Relaxed structures from a DFT study of one Ne atom in amorphous HfSiO4

They can include metastable forms, forms that only their symmetry keeps from distorting, and reference structures, such as a clean host or a free molecule. Many lattices were held, and may come from another functional. Learned potentials proposed many of the starting structures, and made any amorphous part.

A cell of the film with one added Ne (18 Hf, 1 Ne, 72 O and 18 Si atoms), relaxed in r2SCAN+rVV10:
109
Lattice="11.6699 0.1349 -0.0654 0.1347 11.7919 0.1123 -0.0658 0.1134 11.0228" pbc="T T T"
O 6.446 5.565 0.041
Si 9.542 0.123 0.223
O 7.826 3.199 0.426
O 1.967 4.696 0.409
Hf 6.178 11.078 0.367
O 3.064 7.097 0.575
O 10.154 10.431 0.744
O 3.007 2.234 0.858
Hf 9.152 8.748 0.94
Hf 10.228 3.161 1.146
Hf 6.005 3.018 1.278
O 10.036 5.162 1.305
O 9.692 1.238 1.356
Si 1.997 3.417 1.407
O 5.051 9.623 1.382
O 0.475 2.871 1.479
Si 6.647 6.132 1.503
O 7.568 9.934 1.565
O 6.057 0.945 1.74
O 4.727 4.494 1.732
O 7.749 7.334 1.731
O 10.45 7.741 2.011
Hf 3.732 8.236 1.975
O 5.45 6.995 2.182
O 7.173 4.823 2.432
Si 10.473 6.202 2.438
O 2.127 9.053 2.754
O 2.568 3.777 2.917
Hf 6.562 8.744 2.854
O 9.338 3.274 3.099
Si 4.136 4.13 3.201
O 0.228 5.668 3.167
O 5.07 2.744 3.426
Si 8.381 4.568 3.505
O 9.302 5.917 3.657
Hf 5.699 0.861 3.786
O 4.695 8.398 3.914
Si 2.072 10.059 4.003
O 6.244 10.588 4.018
O 3.363 11.041 3.965
O 8.052 8.793 4.213
O 0.536 10.507 4.231
O 4.446 5.199 4.351
O 7.519 0.982 4.503
Si 0.53 6.089 4.71
O 7.819 3.843 4.842
O 1.9 6.948 4.804
O 9.99 11.915 4.874
Hf 9.302 2.172 5.014
O 11.017 7.189 5.131
Hf 8.221 10.707 5.066
O 11.201 2.598 5.313
O 7.301 6.349 5.252
Hf 4.634 9.975 5.303
Si 11.097 10.757 5.349
Hf 5.308 6.563 5.545
O 2.579 9.309 5.471
O 4.868 0.341 5.592
O 0.789 4.784 5.599
Hf 9.122 7.455 5.573
O 9.943 9.593 5.55
Si 2.358 7.779 6.114
O 5.954 8.542 6.056
Si 0.476 3.401 6.332
Ne 4.674 3.036 6.382
O 3.769 7.272 6.619
O 1.89 2.662 6.717
Hf 7.799 4.749 6.738
O 8.956 2.999 6.813
O 9.3 5.879 6.79
O 0.22 10.789 6.782
O 7.535 10.746 6.875
O 5.813 5.389 7.149
Si 4.693 0.202 7.237
O 1.308 7.837 7.295
O 4.782 10.336 7.389
O 9.61 0.593 7.503
O 8.309 8.238 7.534
O 3.158 0.557 7.563
O 11.416 3.739 7.689
O 5.93 0.873 7.992
Si 2.079 1.68 7.994
Hf 6.396 9.087 7.953
O 0.605 1.08 8.412
Hf 10.271 2.309 8.393
O 10.742 7.766 8.427
Hf 11.361 11.162 8.595
Hf 7.924 11.919 8.621
Si 9.372 8.537 8.75
Si 0.653 7.918 8.768
O 9.544 10.17 8.809
O 7.467 4.556 8.918
O 8.137 2.086 9.029
O 5.766 7.588 9.003
Hf 5.568 5.695 9.209
O 2.793 2.344 9.293
O 0.714 9.446 9.322
O 6.611 10.402 9.525
O 3.666 5.565 9.608
O 1.274 6.775 9.719
Si 8.157 3.451 9.89
O 10.401 0.697 9.957
O 9.819 3.538 10.077
O 8.798 8.099 10.188
Si 3.776 1.949 10.524
O 5.112 2.923 10.538
O 4.367 0.436 10.594
Si 2.469 6.066 10.577
O 8.042 11.95 10.792

A cell of the film with one added Ne (18 Hf, 1 Ne, 72 O and 18 Si atoms), relaxed in r2SCAN+rVV10:
109
Lattice="11.6699 0.1349 -0.0654 0.1347 11.7919 0.1123 -0.0658 0.1134 11.0228" pbc="T T T"
Si 9.674 0.143 0.216
O 2.83 3.041 0.326
O 7.558 3.062 0.271
O 3.216 7.411 0.312
Hf 6.381 11.028 0.461
Hf 5.714 2.372 0.649
O 1.702 5.3 0.755
O 10.313 10.465 0.753
Ne 1.669 11.815 0.916
Hf 9.26 8.817 1.03
Hf 10.203 3.227 1.147
O 9.796 1.282 1.329
O 9.951 5.227 1.291
Si 1.871 3.825 1.437
O 0.452 3.073 1.465
Si 6.71 6.189 1.458
O 5.165 9.647 1.458
O 7.762 7.435 1.702
O 7.743 10.005 1.783
O 4.967 3.702 1.884
O 6.139 0.873 2.013
Hf 3.828 8.277 1.965
O 5.448 6.973 2.124
O 10.475 7.759 2.133
O 7.191 4.971 2.413
Si 10.415 6.197 2.48
O 2.193 9.041 2.729
O 2.614 3.877 2.87
Hf 6.615 8.741 2.939
O 9.246 3.28 3.025
O 0.165 5.574 3.161
Si 4.206 3.863 3.319
Si 8.311 4.58 3.467
O 9.279 5.896 3.704
O 4.751 8.361 3.939
Hf 5.644 0.866 3.964
Si 2.112 10.024 3.999
O 3.399 11.005 3.995
O 4.622 2.521 4.127
O 4.583 5.167 4.2
O 0.56 10.437 4.206
O 6.257 10.545 4.162
O 8.035 8.728 4.354
O 7.488 0.947 4.695
Si 0.529 6.017 4.681
O 1.857 6.942 4.693
O 7.755 3.831 4.797
O 9.988 11.882 4.829
Hf 9.223 2.158 4.926
O 11.124 2.647 5.024
Hf 8.22 10.678 5.141
O 11.018 7.075 5.179
O 7.302 6.338 5.348
Si 11.113 10.749 5.314
Hf 4.646 9.944 5.402
O 0.919 4.711 5.524
Hf 5.285 6.483 5.524
O 2.613 9.24 5.459
O 9.985 9.57 5.595
O 4.795 0.223 5.749
Hf 9.147 7.415 5.676
Si 2.34 7.699 6.035
Si 0.471 3.279 6.084
O 5.837 8.464 6.175
O 1.792 2.334 6.327
O 3.673 7.045 6.573
O 8.979 2.986 6.743
Hf 7.777 4.707 6.704
O 0.264 10.867 6.722
O 9.283 5.831 6.869
O 7.525 10.654 6.941
O 5.759 5.261 7.139
O 1.273 7.826 7.198
Si 4.693 0.169 7.39
O 9.648 0.594 7.481
O 11.475 3.611 7.482
O 4.714 10.3 7.56
O 8.234 8.202 7.659
Si 2.032 1.775 7.825
O 3.264 0.738 7.876
O 6.007 0.795 8.035
Hf 6.308 9.002 8.064
Hf 10.271 2.324 8.344
O 10.699 7.84 8.3
O 0.652 1.114 8.419
Hf 11.391 11.223 8.534
Si 0.6 8.001 8.638
Hf 7.965 11.85 8.635
O 2.488 3.05 8.738
Si 9.355 8.58 8.792
O 9.562 10.207 8.815
O 8.154 2.067 8.947
O 7.478 4.57 8.891
O 5.541 7.463 8.959
Hf 5.597 5.541 9.204
O 0.732 9.496 9.224
O 6.702 10.294 9.621
O 1.184 6.89 9.651
Si 8.116 3.407 9.836
O 3.356 5.353 9.797
O 10.468 0.741 9.924
O 4.947 3.506 9.88
Si 3.331 3.665 9.925
O 9.758 3.55 10.084
O 8.943 8.142 10.28
O 5.084 0.823 10.73
Si 2.303 6.362 10.656
O 8.173 11.927 10.816
O 6.367 5.806 11.008

A cell of the film with one added Ne (18 Hf, 1 Ne, 72 O and 18 Si atoms), relaxed in r2SCAN+rVV10:
109
Lattice="11.6699 0.1349 -0.0654 0.1347 11.7919 0.1123 -0.0658 0.1134 11.0228" pbc="T T T"
O 2.822 3.033 0.329
O 7.524 3.004 0.278
O 3.324 7.417 0.297
Si 9.816 11.904 0.349
Hf 6.39 10.99 0.488
Hf 5.686 2.324 0.664
O 10.32 10.434 0.771
O 1.824 5.338 0.856
Hf 9.268 8.785 1.048
Hf 10.216 3.202 1.156
O 9.819 1.253 1.346
O 9.963 5.203 1.298
O 0.465 3.103 1.463
Si 1.901 3.823 1.469
Si 6.718 6.154 1.469
O 5.184 9.615 1.503
O 7.772 7.398 1.714
O 7.756 9.967 1.812
O 4.964 3.655 1.911
O 6.132 0.826 2.03
Hf 3.849 8.244 1.996
O 5.463 6.933 2.152
O 10.482 7.73 2.155
O 7.199 4.933 2.417
Si 10.424 6.167 2.495
O 2.2 8.983 2.758
O 2.622 3.802 2.912
O 9.25 3.249 3.024
Hf 6.633 8.696 2.966
O 0.173 5.547 3.178
Si 4.216 3.812 3.353
Si 8.316 4.545 3.474
O 9.287 5.858 3.716
Hf 5.649 0.812 3.984
O 4.767 8.307 3.972
Si 2.124 9.973 4.024
O 3.418 10.947 4.012
O 4.645 2.475 4.162
O 4.588 5.123 4.224
O 0.576 10.396 4.229
O 6.27 10.494 4.19
O 8.054 8.681 4.377
O 7.497 0.896 4.702
Si 0.537 5.966 4.706
O 1.861 6.895 4.735
O 7.758 3.789 4.798
O 9.995 11.834 4.843
Hf 9.225 2.113 4.915
O 11.133 2.583 4.984
O 11.025 7.011 5.223
Hf 8.235 10.63 5.164
Si 11.125 10.708 5.334
O 7.312 6.291 5.361
Hf 4.659 9.892 5.431
O 0.935 4.641 5.516
Hf 5.295 6.446 5.538
O 2.62 9.196 5.487
O 10.003 9.525 5.619
Hf 9.153 7.365 5.703
O 4.802 0.171 5.773
Si 0.476 3.204 6.056
Si 2.35 7.656 6.071
O 5.864 8.422 6.198
O 1.793 2.263 6.324
O 3.692 7.012 6.598
O 8.975 2.929 6.735
Hf 7.775 4.654 6.711
O 0.274 10.837 6.741
O 9.278 5.779 6.898
O 7.538 10.609 6.965
O 5.763 5.215 7.148
O 1.296 7.781 7.248
O 11.455 3.535 7.439
O 9.651 0.547 7.498
Si 4.83 11.909 7.527
O 4.725 10.248 7.586
O 8.266 8.16 7.676
Si 2.037 1.73 7.832
O 3.265 0.687 7.894
O 6.008 0.741 8.062
Hf 6.332 8.96 8.085
Hf 10.257 2.279 8.347
O 0.657 1.084 8.443
O 10.733 7.796 8.365
Hf 11.4 11.195 8.552
O 2.504 3.016 8.727
Si 0.631 7.985 8.688
Hf 7.969 11.801 8.659
Si 9.377 8.537 8.82
O 9.579 10.164 8.84
O 8.142 2.02 8.944
O 7.473 4.517 8.901
O 5.565 7.418 8.967
Hf 5.606 5.498 9.213
O 0.758 9.488 9.248
O 6.718 10.249 9.649
O 1.234 6.919 9.733
Si 8.093 3.348 9.85
Ne 0.33 4.495 9.79
O 3.363 5.326 9.8
O 10.466 0.708 9.937
O 4.943 3.466 9.89
Si 3.329 3.639 9.924
O 9.729 3.491 10.104
O 8.94 8.103 10.302
O 5.073 0.768 10.749
Si 2.374 6.366 10.698
O 8.178 11.897 10.843
O 6.366 5.77 11.021

A cell of the film with one added Ne (18 Hf, 1 Ne, 72 O and 18 Si atoms), relaxed in r2SCAN+rVV10:
109
Lattice="11.9162 0.0882 -0.0475 0.099 10.9566 -0.0227 -0.0435 -0.0213 11.7069" pbc="T T T"
Hf 5.635 10.261 0.226
O 1.727 7.502 0.344
Hf 0.04 0.474 0.434
O 11.133 2.467 0.448
O 3.628 10.596 0.524
O 5.98 4.713 0.997
O 9.904 4.907 1
O 10.189 10.803 0.992
Hf 3.529 7.942 1.07
O 6.098 0.831 1.364
Ne 2.182 3.486 1.395
O 8.368 8.435 1.39
O 8.435 2.057 1.491
O 5.495 9.013 1.822
O 1.323 0.477 1.899
O 4.144 6.355 1.947
Si 2.907 10.793 1.984
Hf 10.135 3.339 2.199
Si 7.272 1.234 2.343
Si 5.52 5.569 2.295
O 2.767 9.192 2.511
Si 9.89 10.852 2.618
O 6.689 6.613 2.677
O 8.24 10.832 2.825
Hf 7.112 8.464 2.915
O 10.51 1.317 3.074
O 3.692 0.379 3.215
O 10.529 9.618 3.433
O 6.821 2.039 3.639
O 11.577 3.72 3.559
O 5.283 4.598 3.561
O 8.864 3.71 3.667
Hf 3.84 9.635 4.346
Si 7.839 2.887 4.589
O 5.735 9.139 4.584
Hf 11.654 1.983 4.814
O 8.048 8.336 4.805
O 0.763 8.632 4.782
O 9.811 6.396 4.903
Si 11.315 9.551 4.893
O 1.114 6.042 4.981
O 3.207 7.837 5.025
Si 5.669 4.851 5.114
Hf 11.335 5.186 5.191
O 11.489 0.1 5.339
O 8.713 1.745 5.403
O 1.594 1.902 5.436
O 6.064 6.374 5.382
Si 1.702 7.468 5.449
O 6.948 3.884 5.477
Si 9.231 7.655 5.714
O 3.157 10.625 5.86
O 10.366 8.777 5.972
O 10.888 3.306 6.068
O 4.409 4.519 6.059
Hf 6.428 8.076 6.206
Si 2.646 1.137 6.408
O 3.962 2.041 6.606
Si 8.705 1.267 6.964
O 11.172 5.59 7.116
O 8.296 7.44 7.081
O 1.558 7.553 7.082
O 7.507 0.25 7.242
Si 4.382 3.442 7.26
O 10.049 0.54 7.508
O 5.887 9.383 7.69
O 8.732 2.664 7.784
O 2.096 0.933 7.926
O 5.837 3.268 7.886
Hf 10.355 4.052 7.981
O 5.755 6.947 8.06
O 3.365 3.98 8.413
O 8.525 4.908 8.467
Si 1.934 7.636 8.613
O 11.729 2.804 8.69
O 0.105 10.131 8.672
Si 10.508 10.713 8.845
Hf 7.526 6.528 8.938
O 2.845 9.021 8.915
Hf 7.254 10.36 9.006
O 3.079 6.545 9.069
Hf 7.252 3.292 9.189
Hf 4.87 8.409 9.201
O 9.326 9.643 9.233
Hf 1.767 10.796 9.394
Si 3.042 4.975 9.635
O 0.692 7.591 9.619
O 7.655 1.301 9.672
O 7.2 8.329 9.884
O 5.379 10.355 9.914
O 10.732 4.712 10.134
O 6.506 5.187 10.078
O 10.433 0.698 10.259
O 1.629 4.581 10.266
Hf 0.287 3.2 10.497
O 1.224 1.339 10.743
O 5.868 2.886 10.724
O 8.786 6.404 10.749
O 8.662 3.465 10.853
O 4.07 4.947 10.874
Si 9.457 4.925 11.144
Si 5.558 4.381 11.171
Si 0.514 8.144 11.153
O 4.66 8.213 11.182
O 0.898 9.768 11.171
Hf 8.783 1.295 11.299
Hf 8.917 8.503 11.273
O 7.787 10.416 11.303
O 10.875 8.168 11.488

A cell of the film with one added Ne (18 Hf, 1 Ne, 72 O and 18 Si atoms), relaxed in r2SCAN+rVV10:
109
Lattice="11.9162 0.0882 -0.0475 0.099 10.9566 -0.0227 -0.0435 -0.0213 11.7069" pbc="T T T"
Hf 5.633 10.259 0.228
O 1.729 7.5 0.345
Hf 0.039 0.471 0.436
O 11.138 2.467 0.451
O 3.626 10.593 0.526
O 5.988 4.715 1
O 9.905 4.905 0.999
O 10.188 10.801 0.992
Hf 3.532 7.938 1.073
Ne 3.209 2.902 1.191
O 6.094 0.83 1.367
O 8.368 8.434 1.391
O 8.434 2.054 1.492
O 5.494 9.012 1.825
O 1.32 0.47 1.902
O 4.147 6.352 1.951
Si 2.905 10.788 1.986
Hf 10.134 3.337 2.199
Si 7.27 1.232 2.343
Si 5.525 5.568 2.299
O 2.768 9.186 2.514
Si 9.889 10.849 2.618
O 6.692 6.613 2.682
O 8.238 10.829 2.825
Hf 7.113 8.466 2.917
O 10.508 1.314 3.074
O 3.692 0.374 3.216
O 10.528 9.615 3.433
O 6.822 2.035 3.641
O 11.576 3.718 3.559
O 5.288 4.595 3.564
O 8.864 3.707 3.667
Hf 3.839 9.633 4.349
Si 7.84 2.884 4.59
O 5.735 9.138 4.586
Hf 11.65 1.981 4.815
O 8.049 8.338 4.806
O 0.764 8.631 4.782
O 9.809 6.394 4.905
Si 11.315 9.548 4.893
O 1.113 6.041 4.981
O 3.207 7.834 5.028
Si 5.673 4.848 5.118
Hf 11.334 5.185 5.191
O 11.488 0.097 5.338
O 8.716 1.742 5.403
O 1.589 1.9 5.44
O 6.07 6.371 5.386
O 6.951 3.88 5.481
Si 1.702 7.467 5.451
Si 9.231 7.655 5.715
O 3.155 10.625 5.862
O 10.368 8.775 5.972
O 10.884 3.306 6.066
O 4.412 4.52 6.064
Hf 6.429 8.075 6.207
Si 2.644 1.137 6.411
O 3.958 2.043 6.606
Si 8.706 1.263 6.965
O 11.173 5.59 7.116
O 8.297 7.439 7.081
O 1.556 7.552 7.083
O 7.509 0.246 7.242
Si 4.38 3.441 7.264
O 10.051 0.539 7.51
O 5.887 9.381 7.692
O 8.732 2.661 7.785
O 2.098 0.93 7.93
O 5.834 3.264 7.89
Hf 10.357 4.051 7.979
O 5.756 6.945 8.062
O 3.362 3.977 8.417
O 8.527 4.907 8.464
Si 1.932 7.633 8.614
O 11.733 2.804 8.686
O 0.106 10.13 8.675
Si 10.509 10.713 8.847
Hf 7.53 6.527 8.938
O 2.845 9.017 8.918
Hf 7.253 10.358 9.007
O 3.075 6.54 9.072
Hf 7.253 3.291 9.189
Hf 4.871 8.406 9.203
O 9.327 9.644 9.237
Hf 1.769 10.793 9.398
Si 3.044 4.972 9.642
O 0.69 7.588 9.622
O 7.653 1.299 9.672
O 7.201 8.328 9.886
O 5.378 10.353 9.915
O 10.735 4.709 10.134
O 6.514 5.185 10.079
O 10.434 0.7 10.26
O 1.64 4.568 10.288
Hf 0.287 3.194 10.495
O 1.225 1.335 10.745
O 5.871 2.887 10.728
O 8.791 6.403 10.747
O 8.666 3.463 10.851
O 4.081 4.957 10.873
Si 9.459 4.923 11.143
Si 5.565 4.384 11.173
Si 0.515 8.142 11.156
O 4.662 8.211 11.185
O 0.897 9.765 11.173
Hf 8.781 1.293 11.299
Hf 8.919 8.502 11.275
O 7.785 10.415 11.305
O 10.876 8.165 11.492

A cell of the film with one added Ne (18 Hf, 1 Ne, 72 O and 18 Si atoms), relaxed in r2SCAN+rVV10:
109
Lattice="11.9162 0.0882 -0.0475 0.099 10.9566 -0.0227 -0.0435 -0.0213 11.7069" pbc="T T T"
Hf 5.633 10.257 0.223
O 1.731 7.502 0.337
Hf 0.037 0.472 0.43
O 11.133 2.467 0.444
O 3.627 10.591 0.52
O 5.989 4.718 0.995
O 9.898 4.902 0.993
O 10.188 10.799 0.987
Hf 3.533 7.939 1.069
O 6.095 0.826 1.364
O 8.372 8.434 1.387
O 8.433 2.051 1.487
O 5.495 9.011 1.821
O 1.322 0.476 1.893
O 4.149 6.355 1.949
Si 2.905 10.789 1.98
Hf 10.132 3.337 2.194
Si 7.271 1.229 2.34
Si 5.527 5.57 2.295
Ne 11.595 6.928 2.412
O 2.764 9.188 2.509
Si 9.89 10.847 2.613
O 6.694 6.616 2.677
O 8.239 10.827 2.821
Hf 7.115 8.468 2.912
O 10.508 1.313 3.067
O 3.691 0.375 3.21
O 10.53 9.614 3.43
O 6.822 2.031 3.639
O 11.573 3.719 3.553
O 5.292 4.597 3.56
O 8.861 3.706 3.662
Hf 3.838 9.634 4.343
Si 7.84 2.881 4.586
O 5.734 9.139 4.58
Hf 11.645 1.982 4.81
O 8.049 8.34 4.804
O 0.764 8.627 4.782
O 9.804 6.392 4.907
Si 11.316 9.547 4.89
O 1.12 6.035 4.988
O 3.208 7.835 5.022
Si 5.676 4.849 5.115
Hf 11.335 5.187 5.187
O 11.489 0.096 5.333
O 8.718 1.739 5.397
O 1.583 1.9 5.434
O 6.076 6.371 5.383
Si 1.705 7.464 5.45
O 6.951 3.876 5.479
Si 9.229 7.656 5.714
O 3.152 10.626 5.855
O 10.368 8.774 5.969
O 10.88 3.309 6.06
O 4.415 4.523 6.061
Hf 6.427 8.078 6.202
Si 2.639 1.138 6.403
O 3.95 2.047 6.596
Si 8.706 1.262 6.959
O 11.172 5.59 7.113
O 8.294 7.444 7.081
O 1.563 7.552 7.082
O 7.51 0.243 7.235
Si 4.377 3.442 7.258
O 10.051 0.538 7.506
O 5.884 9.382 7.688
O 8.729 2.66 7.778
O 2.096 0.93 7.923
O 5.829 3.256 7.887
Hf 10.352 4.052 7.972
O 5.753 6.946 8.056
O 3.36 3.98 8.412
O 8.521 4.906 8.458
Si 1.935 7.632 8.614
O 11.727 2.803 8.678
O 0.105 10.13 8.67
Si 10.508 10.713 8.843
Hf 7.524 6.526 8.934
O 2.845 9.017 8.917
Hf 7.253 10.357 9.001
O 3.076 6.54 9.076
Hf 7.25 3.289 9.183
Hf 4.871 8.407 9.2
O 9.327 9.643 9.233
Hf 1.767 10.794 9.392
Si 3.041 4.969 9.64
O 0.689 7.588 9.616
O 7.653 1.298 9.665
O 7.199 8.328 9.88
O 5.378 10.353 9.911
O 10.73 4.71 10.127
O 6.505 5.183 10.072
O 10.433 0.7 10.255
O 1.633 4.568 10.279
Hf 0.28 3.194 10.486
O 1.222 1.336 10.738
O 5.875 2.883 10.727
O 8.786 6.403 10.742
O 8.663 3.461 10.844
O 4.073 4.941 10.876
Si 9.454 4.922 11.136
Si 0.515 8.144 11.149
Si 5.563 4.379 11.171
O 4.664 8.211 11.182
O 0.896 9.767 11.168
Hf 8.779 1.292 11.293
Hf 8.918 8.501 11.269
O 7.785 10.414 11.3
O 10.875 8.165 11.484

A cell of the film with one added Ne (18 Hf, 1 Ne, 72 O and 18 Si atoms), relaxed in r2SCAN+rVV10:
109
Lattice="11.9162 0.0882 -0.0475 0.099 10.9566 -0.0227 -0.0435 -0.0213 11.7069" pbc="T T T"
Hf 5.643 10.238 0.232
O 1.723 7.495 0.348
Hf 0.031 0.462 0.423
O 11.118 2.459 0.437
O 3.637 10.586 0.519
O 6.007 4.751 1.003
O 9.91 4.909 0.989
O 10.186 10.794 0.992
Hf 3.524 7.939 1.077
O 6.095 0.811 1.373
O 8.348 8.443 1.382
O 8.429 2.054 1.485
O 5.479 9.006 1.841
O 1.329 0.488 1.876
O 4.148 6.359 1.962
Si 2.908 10.795 1.973
Hf 10.128 3.34 2.189
Si 7.271 1.228 2.341
Si 5.53 5.583 2.309
O 2.751 9.195 2.506
Si 9.893 10.849 2.617
O 6.693 6.626 2.706
O 8.243 10.83 2.829
Hf 7.111 8.479 2.924
O 10.509 1.318 3.067
O 3.694 0.377 3.204
O 10.535 9.619 3.438
O 11.569 3.726 3.544
O 6.823 2.035 3.638
O 5.3 4.595 3.563
O 8.861 3.71 3.661
Hf 3.839 9.63 4.331
Si 7.844 2.881 4.586
O 5.734 9.139 4.588
Hf 11.65 1.987 4.799
O 8.046 8.347 4.811
O 0.765 8.633 4.802
O 9.809 6.408 4.896
Si 11.318 9.555 4.901
O 1.115 6.042 4.973
O 3.209 7.833 5.018
Si 5.678 4.839 5.12
Hf 11.332 5.192 5.177
O 11.495 0.106 5.339
O 8.723 1.738 5.393
O 1.6 1.908 5.383
O 6.07 6.361 5.4
O 6.954 3.87 5.488
Si 1.708 7.463 5.452
Si 9.231 7.663 5.715
O 3.153 10.625 5.839
O 10.364 8.786 5.977
O 10.891 3.314 6.055
O 4.412 4.493 6.052
Hf 6.424 8.074 6.207
Si 2.617 1.131 6.382
O 3.928 2.027 6.644
Si 8.704 1.262 6.956
O 11.17 5.599 7.102
O 8.296 7.443 7.081
O 1.581 7.528 7.088
O 7.502 0.249 7.231
Si 4.365 3.435 7.268
O 10.044 0.534 7.508
O 5.883 9.379 7.692
O 8.732 2.666 7.768
O 2.001 0.904 7.868
O 5.809 3.252 7.917
Hf 10.355 4.059 7.965
O 5.755 6.945 8.062
O 3.341 3.999 8.401
O 8.526 4.911 8.454
Si 1.942 7.625 8.622
O 11.722 2.811 8.68
O 0.082 10.092 8.673
Si 10.493 10.695 8.839
Hf 7.532 6.534 8.933
O 2.844 9.018 8.916
Hf 7.252 10.359 9
O 3.086 6.543 9.105
Hf 7.264 3.297 9.181
Hf 4.873 8.401 9.21
O 9.309 9.627 9.221
Hf 1.741 10.788 9.369
O 0.694 7.576 9.622
O 7.662 1.301 9.653
Si 3.046 4.966 9.653
Ne 3.765 1.621 9.948
O 7.193 8.325 9.891
O 5.388 10.337 9.921
O 10.743 4.732 10.12
O 6.514 5.191 10.07
O 10.421 0.676 10.255
O 1.645 4.556 10.301
Hf 0.272 3.197 10.491
O 1.187 1.327 10.718
O 8.79 6.408 10.741
O 5.948 2.892 10.772
O 8.687 3.468 10.833
O 4.09 4.904 10.876
Si 9.468 4.932 11.131
Si 5.594 4.387 11.183
Si 0.514 8.138 11.153
O 4.664 8.199 11.193
O 0.901 9.76 11.164
Hf 8.778 1.301 11.289
Hf 8.915 8.506 11.271
O 7.789 10.421 11.296
O 10.873 8.169 11.486

A cell of the film with one added Ne (18 Hf, 1 Ne, 72 O and 18 Si atoms), relaxed in r2SCAN+rVV10:
109
Lattice="11.9162 0.0882 -0.0475 0.099 10.9566 -0.0227 -0.0435 -0.0213 11.7069" pbc="T T T"
O 1.736 7.52 0.331
Hf 5.667 10.193 0.256
Hf 0.047 0.481 0.413
O 11.155 2.478 0.437
O 3.643 10.5 0.517
O 5.957 4.665 0.985
O 9.878 4.887 0.984
O 10.204 10.791 0.968
Hf 3.535 7.928 1.081
O 6.108 0.804 1.343
O 8.357 8.426 1.38
O 8.434 2.037 1.469
O 1.344 0.457 1.863
O 5.492 8.974 1.866
O 4.143 6.331 1.951
Si 2.917 10.757 1.968
Hf 10.123 3.329 2.185
Si 7.277 1.209 2.326
Si 5.521 5.541 2.277
O 2.769 9.173 2.534
O 6.71 6.573 2.63
Si 9.899 10.828 2.592
O 8.251 10.813 2.807
Hf 7.125 8.417 2.926
O 10.506 1.301 3.046
O 3.72 0.369 3.173
O 10.542 9.594 3.407
O 6.812 2.003 3.626
O 8.838 3.68 3.644
O 11.546 3.721 3.56
O 5.299 4.591 3.561
Hf 3.872 9.654 4.342
Si 7.823 2.859 4.575
O 5.764 9.144 4.592
Hf 11.575 1.969 4.808
O 8.082 8.343 4.804
O 0.797 8.655 4.768
O 9.808 6.363 4.907
Si 11.324 9.533 4.871
O 1.125 6.062 4.981
O 3.234 7.862 5.043
Si 5.709 4.884 5.1
Hf 11.354 5.183 5.198
O 11.445 0.084 5.326
O 6.182 6.39 5.329
O 8.71 1.718 5.386
O 1.514 1.886 5.396
Si 1.724 7.486 5.444
O 6.933 3.851 5.473
Si 9.248 7.636 5.713
O 3.225 10.711 5.83
O 10.407 8.734 5.957
O 10.841 3.312 6.059
O 4.436 4.693 6.068
Hf 6.454 8.084 6.211
Si 2.631 1.208 6.354
O 3.854 2.245 6.446
Si 8.695 1.235 6.949
O 11.183 5.572 7.127
O 8.319 7.44 7.085
O 1.569 7.575 7.077
O 7.528 0.184 7.225
Si 4.339 3.565 7.213
O 10.056 0.548 7.497
O 5.888 9.349 7.716
O 8.692 2.635 7.766
O 2.144 0.971 7.893
O 5.78 3.336 7.865
Hf 10.34 4.031 7.965
O 5.768 6.92 8.044
Ne 4.947 0.894 8.21
O 3.308 4.047 8.376
O 8.511 4.88 8.444
Si 1.938 7.67 8.607
O 0.123 10.159 8.638
O 11.733 2.8 8.669
Si 10.52 10.72 8.831
Hf 7.534 6.506 8.927
O 2.858 9.046 8.916
Hf 7.266 10.316 9.011
O 3.088 6.586 9.085
Hf 7.216 3.275 9.157
Hf 4.868 8.356 9.224
O 9.351 9.639 9.226
Hf 1.781 10.83 9.357
Si 3.02 5.007 9.633
O 0.69 7.608 9.605
O 7.619 1.277 9.657
O 7.235 8.3 9.878
O 5.407 10.253 9.968
O 10.714 4.687 10.121
O 6.508 5.171 10.077
O 10.435 0.713 10.24
O 1.613 4.612 10.275
Hf 0.287 3.205 10.477
O 1.241 1.351 10.722
O 5.832 2.869 10.685
O 8.792 6.384 10.735
O 8.639 3.442 10.824
O 4.062 4.945 10.856
Si 9.438 4.898 11.127
Si 0.523 8.16 11.14
O 0.893 9.783 11.134
Si 5.544 4.363 11.151
O 4.696 8.126 11.205
Hf 8.768 1.279 11.273
Hf 8.933 8.481 11.268
O 7.811 10.391 11.292
O 10.888 8.158 11.49
